Relaxed surfaces of Cu2AsKSe4 (I-42m)

Miller indices refer to the conventional cell with roughly a = 6.6 Å, c = 8.3 Å. A slab's termination, or an adsorbate's site, needn't be the most stable one. Unless it was free, the lattice is the bulk crystal's, which may come from another functional.

A (001) slab (6 As, 12 Cu, 6 K and 24 Se atoms), relaxed in r2SCAN+rVV10 with the first 20 atoms held:
48
Lattice="6.5114 0 0 0 13.0227 0 0 0 29.0571" pbc="T T F"
K 0 0 12.279
As 3.256 3.256 12.279
K 0 6.511 12.279
As 3.256 9.767 12.279
Se 4.582 1.93 13.706
Se 1.93 4.582 13.706
Se 4.582 8.441 13.706
Se 1.93 11.093 13.706
Cu 3.256 0 14.529
Cu 0 3.256 14.529
Cu 3.256 6.511 14.529
Cu 0 9.767 14.529
Se 1.326 1.326 15.351
Se 5.185 5.185 15.351
Se 1.326 7.837 15.351
Se 5.185 11.697 15.351
As 0 0 16.778
K 3.256 3.256 16.778
As 0 6.511 16.778
K 3.256 9.767 16.778
Se 2.037 12.593 7.893
K 3.397 9.609 8.15
As 6.22 12.416 8.204
Se 1.003 5.302 8.874
Se 5.792 6.993 8.896
Se 5.337 1.478 9.06
Cu 3.1 0.992 9.36
Cu 0.135 8.895 9.832
Cu 6.5 3.409 9.908
Se 5.66 10.944 10.054
Cu 2.78 5.978 10.184
Se 2.151 8.176 10.833
Se 1.742 2.078 10.862
Se 4.55 4.621 10.867
Se 5.235 1.395 18.184
Se 1.111 4.918 18.181
Se 1.554 11.919 18.168
Cu 0.51 2.716 18.882
Se 4.612 7.462 19.049
Cu 3.3 0.258 19.121
Cu 3.104 5.738 19.065
Cu 0.119 10.621 19.465
Se 4.405 11.169 19.751
Se 1.258 8.683 20.06
Se 2.268 2.106 20.241
Se 3.891 3.898 20.224
As 3.534 9.035 20.552
K 0.062 5.766 21.127

A (001) slab (6 As, 12 Cu, 6 K and 24 Se atoms), relaxed in r2SCAN+rVV10 with the first 20 atoms held:
48
Lattice="6.5114 0 0 0 13.0227 0 0 0 29.0571" pbc="T T F"
K 0 0 12.279
As 3.256 3.256 12.279
K 0 6.511 12.279
As 3.256 9.767 12.279
Se 4.582 1.93 13.706
Se 1.93 4.582 13.706
Se 4.582 8.441 13.706
Se 1.93 11.093 13.706
Cu 3.256 0 14.529
Cu 0 3.256 14.529
Cu 3.256 6.511 14.529
Cu 0 9.767 14.529
Se 1.326 1.326 15.351
Se 5.185 5.185 15.351
Se 1.326 7.837 15.351
Se 5.185 11.697 15.351
As 0 0 16.778
K 3.256 3.256 16.778
As 0 6.511 16.778
K 3.256 9.767 16.778
Se 2.052 12.672 7.805
As 6.243 12.438 8.141
K 3.393 9.703 8.2
Se 1.034 5.293 8.889
Se 5.826 6.981 8.864
Se 5.353 1.485 9.027
Cu 3.115 1.011 9.328
Cu 0.167 8.889 9.781
Cu 0.017 3.394 9.901
Se 5.77 10.968 10.016
Cu 2.818 5.981 10.192
Se 2.154 8.162 10.838
Se 1.759 2.058 10.859
Se 4.567 4.595 10.861
Se 5.244 1.401 18.186
Se 1.118 4.932 18.2
Se 1.551 11.915 18.168
Cu 0.521 2.726 18.88
Se 4.581 7.511 19.012
Cu 3.299 0.242 19.128
Cu 3.137 5.73 19.06
Cu 0.113 10.652 19.487
Se 4.404 11.189 19.803
Se 3.947 3.857 20.15
Se 1.241 8.726 20.123
Se 2.282 2.106 20.233
As 3.528 9.046 20.579
K 6.497 5.84 21.106

A (213) slab (5 As, 10 Cu, 5 K and 20 Se atoms), relaxed in r2SCAN+rVV10 with the first 15 atoms held:
40
Lattice="6.4374 0 0 3.2931 14.1826 0 0 0 25.859" pbc="T T F"
Se 4.396 2.855 11.006
As 6.735 2.92 11.289
Se 7.079 12.418 11.47
Cu 3.516 0.678 11.811
Se 4.588 9.73 11.959
K 3.591 12.619 12.333
Se 4.588 6.077 12.81
Cu 6.809 10.377 12.856
Se 7.689 8.069 13.096
As 3.591 8.135 13.378
Se 7.079 3.449 13.559
Cu 6.809 5.893 13.9
Se 4.588 0.761 14.048
K 3.591 3.65 14.423
Se 7.881 11.291 14.899
Se 7.841 13.821 8.132
K 2.885 2.441 8.182
Se 7.979 9.965 8.608
Se 4.543 11.511 8.699
As 6.873 11.941 9.157
Cu 3.479 13.548 9.197
Se 3.317 7.139 9.275
Cu 3.535 9.474 9.812
Se 1.299 4.646 10.022
K 6.451 7.542 10.056
Se 1.361 0.832 10.63
Cu 3.446 5.333 10.832
Cu 6.633 1.571 15.004
Cu 3.754 10.987 15.393
Se 4.623 13.16 15.4
As 6.981 13.4 15.613
Se 4.202 8.588 15.651
Se 7.724 5.883 16.1
Cu 3.605 6.307 16.434
K 7.276 8.895 16.813
Se 1.191 2.155 17.074
Cu 3.561 2.188 17.329
Se 4.56 4.37 17.418
Se 4.458 0.024 17.624
As 6.981 4.327 17.803

A (103) slab (8 As, 16 Cu, 8 K and 32 Se atoms), relaxed in r2SCAN+rVV10:
64
Lattice="6.5114 0 0 0 21.5069 0 0 0 26.4569" pbc="T T F"
As 6.396 21.502 7.804
Se 4.985 1.773 8.27
Se 4.954 5.544 8.902
Se 1.876 15.981 8.85
K 3.421 18.927 8.89
K 0.182 8.436 9.012
Se 2.309 11.83 8.963
Cu 6.25 3.601 9.116
Cu 3.068 14 9.157
Se 4.062 10.245 9.601
Se 5.369 13.664 9.586
Se 1.969 3.115 9.655
Se 1.21 21.131 9.666
Cu 3.309 1.077 9.901
Cu 5.911 11.492 10.293
As 0.202 15.475 10.394
As 3.308 4.953 10.454
Se 5.236 17.3 10.939
Cu 2.863 8.845 11.145
Cu 6.438 19.459 11.078
Se 1.818 6.694 11.213
Se 4.653 21.196 11.383
Se 1.18 10.664 11.576
K 0.164 1.974 12.029
K 3.502 12.678 12.127
Se 2.014 18.654 12.081
Se 5.221 7.964 12.306
Se 4.489 4.173 12.355
Se 1.384 14.963 12.399
Cu 3.378 16.446 12.367
Cu 6.373 5.822 12.581
As 3.22 20.43 13.102
As 6.476 9.681 13.355
Cu 3.117 2.782 13.876
Se 1.233 4.431 14.102
Cu 0.122 13.665 14.089
Se 4.64 15.148 14.058
Se 1.966 0.64 14.151
K 0.246 17.433 14.33
K 3.42 6.63 14.428
Se 5.269 11.457 14.376
Se 4.436 19.447 14.881
Se 1.398 8.915 15.074
Se 5.074 1.91 15.244
Cu 6.119 21.266 15.312
Cu 3.182 10.652 15.379
Se 1.98 12.81 15.518
As 0.053 3.651 16.003
As 3.458 14.636 16.063
Cu 2.656 18.619 16.164
Cu 0.053 7.527 16.556
Se 5.225 5.489 16.802
Se 4.466 8.98 16.791
Se 2.113 16.447 16.871
Se 0.807 19.866 16.855
Cu 2.994 5.003 17.341
Cu 6.324 16.111 17.3
K 3.438 0.168 17.445
Se 5.564 18.28 17.494
Se 1.699 3.06 17.555
K 0.165 11.184 17.567
Se 5.132 14.13 17.607
Se 1.729 6.831 18.187
As 3.141 8.609 18.653

A (103) slab (12 As, 24 Cu, 12 K and 48 Se atoms), relaxed in r2SCAN+rVV10:
96
Lattice="6.5114 0 0 0 21.5069 0 0 0 31.9054" pbc="T T F"
As 6.495 21.424 7.953
Se 5.036 1.668 8.382
Se 5.028 5.464 8.824
Se 2.312 11.894 8.834
K 0.113 8.417 8.913
Se 1.91 16.067 8.914
K 3.507 18.976 8.942
Cu 6.333 3.54 9.093
Cu 3.072 14.057 9.076
Se 4.057 10.293 9.462
Se 5.382 13.728 9.49
Se 2.057 3.075 9.641
Se 1.254 21.078 9.862
Cu 3.351 1.018 10.035
Cu 5.884 11.54 10.187
As 3.364 4.964 10.397
As 0.189 15.514 10.395
Cu 2.794 8.889 10.95
Se 5.204 17.286 11.022
Se 1.836 6.719 11.092
Cu 6.497 19.347 11.22
Se 1.18 10.703 11.419
Se 4.707 21.144 11.527
K 0.139 2.051 11.978
K 3.443 12.792 11.982
Se 5.28 7.934 12.186
Se 2.067 18.563 12.288
Se 4.496 4.254 12.353
Se 1.232 14.943 12.446
Cu 6.482 5.836 12.536
Cu 3.271 16.391 12.543
As 6.483 9.689 13.196
As 3.252 20.408 13.224
Cu 3.144 2.834 13.875
Cu 6.39 13.479 13.982
Se 1.928 0.677 14.065
Se 1.334 4.479 14.122
Se 5.111 11.37 14.139
Se 4.622 15.181 14.202
K 3.416 6.8 14.412
K 0.149 17.499 14.504
Se 1.265 8.927 15.013
Se 5.153 1.987 15.124
Se 4.557 19.71 15.052
Se 1.874 12.706 15.191
Cu 3.04 10.555 15.313
Cu 6.386 21.367 15.269
As 6.474 3.789 15.924
As 3.218 14.493 15.982
Cu 6.296 7.728 16.593
Cu 3.13 18.422 16.636
Se 5.13 5.576 16.714
Se 1.897 16.295 16.782
Se 4.52 9.355 16.893
Se 1.301 20.08 16.854
K 3.405 0.784 17.402
K 0.16 11.483 17.493
Se 1.366 3.102 17.703
Se 1.855 6.912 17.766
Se 4.59 13.803 17.784
Se 5.184 17.605 17.84
Cu 3.134 4.804 17.924
Cu 6.4 15.449 18.03
As 3.227 8.593 18.709
As 6.508 19.382 18.682
Cu 0.015 1.892 19.363
Cu 3.226 12.446 19.37
Se 4.488 3.34 19.459
Se 1.24 14.029 19.553
Se 5.323 21.227 19.617
Se 2.025 10.349 19.719
K 0.187 5.491 19.924
K 3.394 16.231 19.928
Se 1.452 18.646 20.378
Se 4.436 7.579 20.486
Cu 3.241 20.443 20.685
Se 5.092 11.563 20.813
Se 1.948 0.997 20.884
Cu 6.049 9.394 20.956
As 3.445 2.769 21.51
As 0.108 13.319 21.508
Cu 2.629 6.742 21.718
Cu 0.096 17.264 21.87
Se 4.51 18.712 22.044
Se 5.313 15.208 22.264
Se 2.126 4.555 22.415
Se 0.801 7.99 22.444
Cu 6.327 4.225 22.829
Cu 3.078 14.742 22.813
Se 5.165 2.215 22.991
K 3.369 9.865 22.992
K 0.251 20.814 22.964
Se 5.568 6.389 23.071
Se 1.772 12.819 23.081
Se 1.78 16.615 23.524
As 3.239 18.366 23.952

A (001) slab (3 As, 6 Cu, 3 K and 12 Se atoms), relaxed in r2SCAN+rVV10:
24
Lattice="6.5114 0 0 0 6.5114 0 0 0 29.0571" pbc="T T F"
Se 4.648 2.051 8.568
Se 1.863 4.461 8.568
Cu 0 3.256 8.938
As 3.256 3.256 9.996
K 0 0 10.104
Se 1.957 1.929 11.463
Se 4.555 4.582 11.463
Cu 0 3.256 12.146
Cu 3.256 0 12.328
Se 5.188 1.329 13.099
Se 1.323 5.182 13.099
As 0 0 14.529
K 3.256 3.256 14.529
Se 1.323 1.329 15.958
Se 5.188 5.182 15.958
Cu 3.256 0 16.729
Cu 0 3.256 16.911
Se 4.555 1.929 17.594
Se 1.957 4.582 17.594
K 0 0 18.953
As 3.256 3.256 19.062
Cu 0 3.256 20.119
Se 1.863 2.051 20.489
Se 4.648 4.461 20.489

A (215) slab (7 As, 14 Cu, 7 K and 28 Se atoms), relaxed in r2SCAN+rVV10 with the first 21 atoms held:
56
Lattice="11.2355 0 0 1.8016 11.0901 0 0 0 25.8933" pbc="T T F"
Se 6.122 10.164 11.12
Cu 3.731 10.82 11.224
Se 5.882 6.491 11.47
Se 9.546 6.987 11.46
K 11.235 9.558 11.607
Cu 7.505 8.295 11.99
Se 10.355 3.498 12.378
As 3.774 7.033 12.373
Se 2.434 5.115 12.651
Cu 11.278 5.771 12.755
Se 2.194 1.442 13.001
Se 5.857 1.938 12.991
K 7.547 4.509 13.138
Cu 3.816 3.246 13.521
As 11.321 1.984 13.903
Se 8.468 9.539 13.909
Se 9.981 0.066 14.182
Cu 7.59 0.722 14.286
Se 11.542 7.483 14.532
Se 3.971 7.979 14.522
K 5.66 10.55 14.669
Se 11.957 9.044 7.892
As 2.277 10.74 8.02
Se 8.372 8.021 8.059
Se 3.616 5.637 8.436
Se 11.429 5.665 8.427
K 5.21 8.418 8.472
Cu 9.839 9.703 8.764
Cu 1.912 7.193 9.064
Se 7.876 4.316 9.234
As 9.319 6.242 9.233
Se 4.683 2.647 9.365
Cu 5.497 4.884 9.702
Se 7.863 0.583 10.035
Se 11.325 0.746 10.006
K 1.73 3.451 10.045
Cu 8.974 2.688 10.576
As 5.635 1.067 10.788
Se 2.807 8.554 10.913
Cu 1.984 9.303 15.021
Se 4.839 4.48 15.44
As 9.414 8.096 15.527
Se 8.114 6.1 15.874
Cu 5.684 6.819 15.896
Se 11.653 3.017 16.05
Cu 9.258 4.013 16.026
Se 7.752 2.223 16.166
K 2.188 5.834 16.496
Cu 2.034 1.272 16.702
Se 3.257 10.076 16.969
As 5.797 3.187 17.212
Se 4.352 1.248 17.321
Cu 7.164 10.147 17.391
Se 5.334 8.691 17.459
Se 9.36 9.315 17.536
K 9.911 0.442 17.61
